Relaxed surfaces of Sc6Ir2O (P21/c)

Miller indices refer to the conventional cell with roughly a = 6.1 Å, b = 6.5 Å, c = 10.4 Å, beta = 125.3°. A slab's termination, or an adsorbate's site, needn't be the most stable one. Unless it was free, the lattice is the bulk crystal's, which may come from another functional.

A (010) slab with O added as an adsorbate (8 Ir, 5 O and 24 Sc atoms), relaxed in r2SCAN with the first 18 atoms held:
37
Lattice="6.1055 0 0 -0.0739 8.4329 0 0 0 27.1539" pbc="T T F"
Sc 5.522 0.089 6.487
Sc 4.991 4.097 6.549
Sc 2.402 2.11 7.323
O 2.968 4.115 7.341
Sc 2.984 6.294 7.287
Ir 5.914 2.162 7.982
Ir 5.43 6.346 8.036
Sc 1.12 4.574 8.778
Sc 1.122 8.011 8.96
Sc 4.32 0.339 9.437
Sc 4.169 3.886 9.417
Ir 2.975 6.349 10.003
Sc 0.602 2.121 10.524
O 0.115 0.037 10.816
Sc 5.549 6.341 10.971
Ir 3.242 2.081 11.151
Sc 1.936 7.996 11.922
Sc 2.004 4.708 11.952
Sc 5.076 0.471 12.662
Sc 5.029 3.795 12.743
Ir 0.147 6.273 13.517
Sc 2.629 2.127 13.739
O 3.14 4.253 13.884
Sc 3.614 6.337 14.118
Ir 0.019 2.093 14.445
Sc 1.236 4.524 15.16
Sc 1.136 8.111 15.19
Sc 4.282 3.947 15.8
Sc 4.294 0.3 15.873
Ir 2.645 2.131 16.686
Ir 2.913 6.365 16.686
O 0.023 4.302 17.107
Sc 0.053 2.122 17.159
O -0.008 8.371 17.161
Sc 5.584 6.329 17.309
Sc 2.031 4.347 18.044
Sc 1.978 8.348 18.083

A (010) slab with O added as an adsorbate (8 Ir, 5 O and 24 Sc atoms), relaxed in r2SCAN with the first 18 atoms held:
37
Lattice="6.1055 0 0 -0.0739 8.4329 0 0 0 27.1539" pbc="T T F"
Sc 5.522 0.089 6.487
Sc 4.991 4.097 6.549
Sc 2.402 2.11 7.323
O 2.968 4.115 7.341
Sc 2.984 6.294 7.287
Ir 5.914 2.162 7.982
Ir 5.43 6.346 8.036
Sc 1.12 4.574 8.778
Sc 1.122 8.011 8.96
Sc 4.32 0.339 9.437
Sc 4.169 3.886 9.417
Ir 2.975 6.349 10.003
Sc 0.602 2.121 10.524
O 0.115 0.037 10.816
Sc 5.549 6.341 10.971
Ir 3.242 2.081 11.151
Sc 1.936 7.996 11.922
Sc 2.004 4.708 11.952
Sc 5.086 0.501 12.71
Sc 5.037 3.784 12.713
Ir 0.156 6.286 13.516
Sc 2.533 2.106 13.685
O 3.13 4.27 13.821
Sc 3.622 6.377 14.139
Ir 6.057 2.165 14.657
Sc 1.332 4.554 15.189
Sc 1.026 8.123 15.27
Sc 4.253 3.8 15.611
Sc 4.176 0.38 15.973
Ir 2.342 2.157 16.593
Ir 2.69 6.416 16.663
Sc 5.357 6.25 17.316
O 5.877 8.36 17.327
Sc 5.964 2.262 17.437
O 5.039 4.179 17.639
Sc 2.996 4.22 18.141
Sc 1.736 8.365 18.12

A (010) slab (8 Ir, 4 O and 24 Sc atoms), relaxed in r2SCAN with the first 18 atoms held:
36
Lattice="6.1055 0 0 -0.0739 8.4329 0 0 0 27.1539" pbc="T T F"
Sc 5.522 0.089 6.487
Sc 4.991 4.097 6.549
Sc 2.402 2.11 7.323
O 2.968 4.115 7.341
Sc 2.984 6.294 7.287
Ir 5.914 2.162 7.982
Ir 5.43 6.346 8.036
Sc 1.12 4.574 8.778
Sc 1.122 8.011 8.96
Sc 4.32 0.339 9.437
Sc 4.169 3.886 9.417
Ir 2.975 6.349 10.003
Sc 0.602 2.121 10.524
O 0.115 0.037 10.816
Sc 5.549 6.341 10.971
Ir 3.242 2.081 11.151
Sc 1.936 7.996 11.922
Sc 2.004 4.708 11.952
Sc 5.091 0.494 12.701
Sc 5.025 3.78 12.732
Ir 0.151 6.297 13.504
Sc 2.531 2.126 13.684
O 3.132 4.252 13.838
Sc 3.618 6.335 14.131
Ir 6.064 2.132 14.647
Sc 1.226 4.556 15.22
Sc 1.083 8.101 15.241
Sc 4.21 3.792 15.693
Sc 4.211 0.354 15.872
Ir 2.414 2.127 16.617
Ir 2.828 6.379 16.674
Sc 5.416 6.324 17.333
O 5.987 8.329 17.318
Sc 6.071 2.076 17.364
Sc 1.9 8.316 18.109
Sc 2.424 4.3 18.166

A (010) slab with O2H added as an adsorbate (1 H, 8 Ir, 6 O and 24 Sc atoms), relaxed in r2SCAN with the first 18 atoms held:
39
Lattice="6.1055 0 0 -0.0739 8.4329 0 0 0 27.1539" pbc="T T F"
Sc 5.522 0.089 6.487
Sc 4.991 4.097 6.549
Sc 2.402 2.11 7.323
O 2.968 4.115 7.341
Sc 2.984 6.294 7.287
Ir 5.914 2.162 7.982
Ir 5.43 6.346 8.036
Sc 1.12 4.574 8.778
Sc 1.122 8.011 8.96
Sc 4.32 0.339 9.437
Sc 4.169 3.886 9.417
Ir 2.975 6.349 10.003
Sc 0.602 2.121 10.524
O 0.115 0.037 10.816
Sc 5.549 6.341 10.971
Ir 3.242 2.081 11.151
Sc 1.936 7.996 11.922
Sc 2.004 4.708 11.952
Sc 5.092 0.494 12.716
Sc 5.036 3.774 12.735
Ir 0.168 6.311 13.515
Sc 2.541 2.127 13.661
O 3.146 4.254 13.823
Sc 3.622 6.345 14.119
Ir 6.053 2.122 14.627
Sc 1.246 4.521 15.189
Sc 1.031 8.152 15.299
Sc 4.236 3.766 15.698
Sc 4.154 0.371 15.966
Ir 2.37 2.193 16.576
Ir 2.785 6.386 16.63
O 5.89 8.28 17.209
Sc 5.375 6.279 17.264
Sc 0.027 2.032 17.548
Sc 2.374 4.412 18.123
Sc 1.704 8.182 18.291
H 2.642 1.845 18.792
O 0.834 1.276 19.37
O 2.281 1.35 19.672

A (010) slab with O2H added as an adsorbate (1 H, 8 Ir, 6 O and 24 Sc atoms), relaxed in r2SCAN with the first 18 atoms held:
39
Lattice="6.1055 0 0 -0.0739 8.4329 0 0 0 27.1539" pbc="T T F"
Sc 5.522 0.089 6.487
Sc 4.991 4.097 6.549
Sc 2.402 2.11 7.323
O 2.968 4.115 7.341
Sc 2.984 6.294 7.287
Ir 5.914 2.162 7.982
Ir 5.43 6.346 8.036
Sc 1.12 4.574 8.778
Sc 1.122 8.011 8.96
Sc 4.32 0.339 9.437
Sc 4.169 3.886 9.417
Ir 2.975 6.349 10.003
Sc 0.602 2.121 10.524
O 0.115 0.037 10.816
Sc 5.549 6.341 10.971
Ir 3.242 2.081 11.151
Sc 1.936 7.996 11.922
Sc 2.004 4.708 11.952
Sc 5.09 0.505 12.729
Sc 5.016 3.76 12.761
Ir 0.2 6.329 13.459
Sc 2.535 2.128 13.699
O 3.145 4.256 13.819
Sc 3.642 6.349 14.101
Ir 6.02 2.14 14.642
Sc 1.211 4.56 15.178
Sc 1.049 8.147 15.321
Sc 4.176 3.806 15.794
Sc 4.18 0.406 16.031
Ir 2.333 2.223 16.516
Ir 2.904 6.417 16.543
O 5.959 8.255 17.164
Sc 0.126 2.031 17.575
Sc 5.411 6.301 17.551
Sc 2.038 4.762 18.212
Sc 1.615 7.988 18.405
O 0.809 6.235 18.953
O 0.763 1.173 19.419
H 0.093 0.96 20.078

A (010) slab with H added as an adsorbate (1 H, 8 Ir, 4 O and 24 Sc atoms), relaxed in r2SCAN with the first 18 atoms held:
37
Lattice="6.1055 0 0 -0.0739 8.4329 0 0 0 27.1539" pbc="T T F"
Sc 5.522 0.089 6.487
Sc 4.991 4.097 6.549
Sc 2.402 2.11 7.323
O 2.968 4.115 7.341
Sc 2.984 6.294 7.287
Ir 5.914 2.162 7.982
Ir 5.43 6.346 8.036
Sc 1.12 4.574 8.778
Sc 1.122 8.011 8.96
Sc 4.32 0.339 9.437
Sc 4.169 3.886 9.417
Ir 2.975 6.349 10.003
Sc 0.602 2.121 10.524
O 0.115 0.037 10.816
Sc 5.549 6.341 10.971
Ir 3.242 2.081 11.151
Sc 1.936 7.996 11.922
Sc 2.004 4.708 11.952
Sc 5.091 0.481 12.689
Sc 5.037 3.788 12.718
Ir 0.146 6.279 13.524
Sc 2.561 2.124 13.688
O 3.137 4.255 13.833
Sc 3.612 6.348 14.127
Ir -0.015 2.117 14.583
Sc 1.24 4.533 15.23
Sc 1.095 8.103 15.234
Sc 4.248 3.842 15.65
Sc 4.242 0.36 15.866
Ir 2.481 2.154 16.635
Ir 2.822 6.363 16.678
H 5.887 4.301 16.866
Sc -0.014 2.115 17.294
Sc 5.461 6.34 17.264
O 6.003 8.36 17.28
Sc 1.912 8.332 18.102
Sc 2.511 4.292 18.191

A (010) slab with H added as an adsorbate (1 H, 8 Ir, 4 O and 24 Sc atoms), relaxed in r2SCAN with the first 18 atoms held:
37
Lattice="6.1055 0 0 -0.0739 8.4329 0 0 0 27.1539" pbc="T T F"
Sc 5.522 0.089 6.487
Sc 4.991 4.097 6.549
Sc 2.402 2.11 7.323
O 2.968 4.115 7.341
Sc 2.984 6.294 7.287
Ir 5.914 2.162 7.982
Ir 5.43 6.346 8.036
Sc 1.12 4.574 8.778
Sc 1.122 8.011 8.96
Sc 4.32 0.339 9.437
Sc 4.169 3.886 9.417
Ir 2.975 6.349 10.003
Sc 0.602 2.121 10.524
O 0.115 0.037 10.816
Sc 5.549 6.341 10.971
Ir 3.242 2.081 11.151
Sc 1.936 7.996 11.922
Sc 2.004 4.708 11.952
Sc 5.088 0.502 12.706
Sc 5.017 3.765 12.744
Ir 0.183 6.307 13.467
Sc 2.538 2.124 13.709
O 3.143 4.248 13.842
Sc 3.635 6.339 14.097
Ir 6.064 2.136 14.64
Sc 1.223 4.557 15.176
Sc 1.071 8.107 15.253
Sc 4.195 3.826 15.763
Sc 4.199 0.369 15.93
Ir 2.919 6.385 16.607
Ir 2.423 2.158 16.661
O 6.011 8.307 17.261
Sc 0.031 2.055 17.364
Sc 5.463 6.325 17.471
Sc 2.156 4.532 18.156
Sc 1.868 8.118 18.173
H 0.85 6.317 18.964

A (010) slab with H added as an adsorbate (1 H, 8 Ir, 4 O and 24 Sc atoms), relaxed in r2SCAN with the first 18 atoms held:
37
Lattice="6.1055 0 0 -0.0739 8.4329 0 0 0 27.1539" pbc="T T F"
Sc 5.522 0.089 6.487
Sc 4.991 4.097 6.549
Sc 2.402 2.11 7.323
O 2.968 4.115 7.341
Sc 2.984 6.294 7.287
Ir 5.914 2.162 7.982
Ir 5.43 6.346 8.036
Sc 1.12 4.574 8.778
Sc 1.122 8.011 8.96
Sc 4.32 0.339 9.437
Sc 4.169 3.886 9.417
Ir 2.975 6.349 10.003
Sc 0.602 2.121 10.524
O 0.115 0.037 10.816
Sc 5.549 6.341 10.971
Ir 3.242 2.081 11.151
Sc 1.936 7.996 11.922
Sc 2.004 4.708 11.952
Sc 5.1 0.499 12.691
Sc 5.024 3.774 12.73
Ir 0.148 6.295 13.506
Sc 2.553 2.124 13.714
O 3.122 4.247 13.847
Sc 3.615 6.336 14.111
Ir 6.071 2.136 14.631
Sc 1.203 4.556 15.211
Sc 1.07 8.106 15.238
Sc 4.181 3.809 15.699
Sc 4.209 0.363 15.837
Ir 2.808 6.38 16.638
Ir 2.476 2.118 16.716
Sc 6.008 2.085 17.328
Sc 5.405 6.335 17.333
O 5.973 8.342 17.28
Sc 1.884 8.261 18.114
Sc 2.312 4.387 18.163
H 1.778 2.094 18.405

A (010) slab with CO added as an adsorbate (1 C, 8 Ir, 5 O and 24 Sc atoms), relaxed in r2SCAN with the first 18 atoms held:
38
Lattice="6.1055 0 0 -0.0739 8.4329 0 0 0 27.1539" pbc="T T F"
Sc 5.522 0.089 6.487
Sc 4.991 4.097 6.549
Sc 2.402 2.11 7.323
O 2.968 4.115 7.341
Sc 2.984 6.294 7.287
Ir 5.914 2.162 7.982
Ir 5.43 6.346 8.036
Sc 1.12 4.574 8.778
Sc 1.122 8.011 8.96
Sc 4.32 0.339 9.437
Sc 4.169 3.886 9.417
Ir 2.975 6.349 10.003
Sc 0.602 2.121 10.524
O 0.115 0.037 10.816
Sc 5.549 6.341 10.971
Ir 3.242 2.081 11.151
Sc 1.936 7.996 11.922
Sc 2.004 4.708 11.952
Sc 5.086 0.482 12.674
Sc 5.031 3.781 12.762
Ir 0.169 6.278 13.477
Sc 2.611 2.146 13.737
O 3.162 4.251 13.866
Sc 3.61 6.318 14.073
Ir 0.013 2.096 14.503
Sc 1.14 8.1 15.192
Sc 1.22 4.546 15.283
Sc 4.314 0.294 15.829
Sc 4.295 3.947 15.863
Ir 2.631 2.058 16.622
Ir 2.94 6.408 16.642
C -0.009 4.278 17.219
O 0.051 8.342 17.211
Sc 0.059 2.071 17.262
Sc 5.525 6.362 17.52
Sc 2.044 8.351 18.045
Sc 2.049 4.434 18.158
O 0.096 4.777 18.611

A (010) slab with CO added as an adsorbate (1 C, 8 Ir, 5 O and 24 Sc atoms), relaxed in r2SCAN with the first 18 atoms held:
38
Lattice="6.1055 0 0 -0.0739 8.4329 0 0 0 27.1539" pbc="T T F"
Sc 5.522 0.089 6.487
Sc 4.991 4.097 6.549
Sc 2.402 2.11 7.323
O 2.968 4.115 7.341
Sc 2.984 6.294 7.287
Ir 5.914 2.162 7.982
Ir 5.43 6.346 8.036
Sc 1.12 4.574 8.778
Sc 1.122 8.011 8.96
Sc 4.32 0.339 9.437
Sc 4.169 3.886 9.417
Ir 2.975 6.349 10.003
Sc 0.602 2.121 10.524
O 0.115 0.037 10.816
Sc 5.549 6.341 10.971
Ir 3.242 2.081 11.151
Sc 1.936 7.996 11.922
Sc 2.004 4.708 11.952
Sc 5.075 0.483 12.681
Sc 5.048 3.766 12.737
Ir 0.183 6.25 13.492
Sc 2.558 2.158 13.701
O 3.201 4.242 13.839
Sc 3.618 6.323 14.094
Ir 6.075 2.071 14.55
Sc 1.092 8.116 15.212
Sc 1.168 4.53 15.409
Sc 4.317 3.877 15.723
Sc 4.269 0.366 15.872
Ir 2.476 2.048 16.546
Ir 2.85 6.474 16.606
C -0.003 4.343 17.244
O 6.031 8.365 17.32
Sc 6.047 2.177 17.435
Sc 5.414 6.365 17.479
O 4.851 4.135 17.959
Sc 2.685 4.277 18.118
Sc 1.902 8.364 18.076

A (010) slab with CH3 added as an adsorbate (1 C, 3 H, 8 Ir, 4 O and 24 Sc atoms), relaxed in r2SCAN with the first 18 atoms held:
40
Lattice="6.1055 0 0 -0.0739 8.4329 0 0 0 27.1539" pbc="T T F"
Sc 5.522 0.089 6.487
Sc 4.991 4.097 6.549
Sc 2.402 2.11 7.323
O 2.968 4.115 7.341
Sc 2.984 6.294 7.287
Ir 5.914 2.162 7.982
Ir 5.43 6.346 8.036
Sc 1.12 4.574 8.778
Sc 1.122 8.011 8.96
Sc 4.32 0.339 9.437
Sc 4.169 3.886 9.417
Ir 2.975 6.349 10.003
Sc 0.602 2.121 10.524
O 0.115 0.037 10.816
Sc 5.549 6.341 10.971
Ir 3.242 2.081 11.151
Sc 1.936 7.996 11.922
Sc 2.004 4.708 11.952
Sc 5.087 0.499 12.707
Sc 5.027 3.777 12.722
Ir 0.172 6.297 13.476
Sc 2.567 2.122 13.725
O 3.151 4.26 13.832
Sc 3.612 6.342 14.103
Ir -0.016 2.157 14.587
Sc 1.26 4.56 15.193
Sc 1.045 8.088 15.259
Sc 4.26 3.86 15.703
Sc 4.187 0.279 15.95
Ir 2.48 2.121 16.627
Ir 2.892 6.343 16.687
O 5.951 8.324 17.133
Sc 0.021 2.049 17.287
Sc 5.489 6.353 17.58
Sc 2.422 4.252 18.124
Sc 1.786 8.123 18.221
C 0.38 6.977 19.725
H 5.719 6.257 20.056
H 0.03 7.947 20.129
H 1.262 6.696 20.322
